Relaxed crystal structures

Ti4Co2O (Fd-3m), relaxed in r2SCAN:
{"group": "Fd-3m", "origin": 2, "cell": {"a": 11.227}, "sites": [["Ti", "16c", 0, 0, 0], ["Ti", "48f", 0.4394, 0.125, 0.125], ["Co", "32e", 0.2118, 0.2118, 0.2118], ["O", "16d", 0.5, 0.5, 0.5]]}

Ti4Be2O (Fd-3m), relaxed in r2SCAN:
{"group": "Fd-3m", "origin": 2, "cell": {"a": 11.168}, "sites": [["Ti", "16c", 0, 0, 0], ["Ti", "48f", 0.4384, 0.125, 0.125], ["Be", "32e", 0.2151, 0.2151, 0.2151], ["O", "16d", 0.5, 0.5, 0.5]]}

Ti4W2O (Fd-3m), relaxed in r2SCAN:
{"group": "Fd-3m", "origin": 2, "cell": {"a": 11.76}, "sites": [["Ti", "16c", 0, 0, 0], ["Ti", "48f", 0.4401, 0.125, 0.125], ["W", "32e", 0.2115, 0.2115, 0.2115], ["O", "16d", 0.5, 0.5, 0.5]]}

Ti4Ni2O (R3m), relaxed in r2SCAN:
{"group": "R3m", "cell": {"a": 7.98, "c": 19.627}, "sites": [["Ti", "3a", 0, 0, 0], ["Ti", "9b", 0.8333, 0.1667, 0.167], ["Ti", "9b", 0.21, 0.79, 0.231], ["Ti", "9b", 0.7897, 0.2103, 0.0211], ["Ti", "9b", 0.7911, 0.2089, 0.7709], ["Ti", "9b", 0.2096, 0.7904, 0.9793], ["Ni", "3a", 0, 0, 0.2062], ["Ni", "3a", 0, 0, 0.7938], ["Ni", "9b", 0.1114, 0.8886, 0.0992], ["Ni", "9b", 0.8883, 0.1117, 0.9013], ["O", "3a", 0, 0, 0.3801], ["O", "9b", 0.1706, 0.8294, 0.3321]]}

Ti4Al2O (P-3m1), relaxed in r2SCAN:
{"group": "P-3m1", "cell": {"a": 2.916, "c": 13.875}, "sites": [["O", "1a", 0, 0, 0], ["Ti", "2d", "1/3", "2/3", 0.0931], ["Ti", "2d", "1/3", "2/3", 0.4191], ["Al", "2d", "1/3", "2/3", 0.7483]]}

Ti4Tc2O (Fd-3m), relaxed in r2SCAN:
{"group": "Fd-3m", "origin": 2, "cell": {"a": 11.596}, "sites": [["Ti", "16c", 0, 0, 0], ["Ti", "48f", 0.4388, 0.125, 0.125], ["Tc", "32e", 0.2112, 0.2112, 0.2112], ["O", "16d", 0.5, 0.5, 0.5]]}

Ti4Fe2O (Fd-3m), relaxed in r2SCAN:
{"group": "Fd-3m", "origin": 2, "cell": {"a": 11.317}, "sites": [["Ti", "16c", 0, 0, 0], ["Ti", "48f", 0.438, 0.125, 0.125], ["Fe", "32e", 0.2086, 0.2086, 0.2086], ["O", "16d", 0.5, 0.5, 0.5]]}

Ta4Ni2O (Fd-3m), relaxed in r2SCAN:
{"group": "Fd-3m", "origin": 2, "cell": {"a": 11.542}, "sites": [["Ta", "16c", 0, 0, 0], ["Ta", "48f", 0.4364, 0.125, 0.125], ["Ni", "32e", 0.206, 0.206, 0.206], ["O", "16d", 0.5, 0.5, 0.5]]}
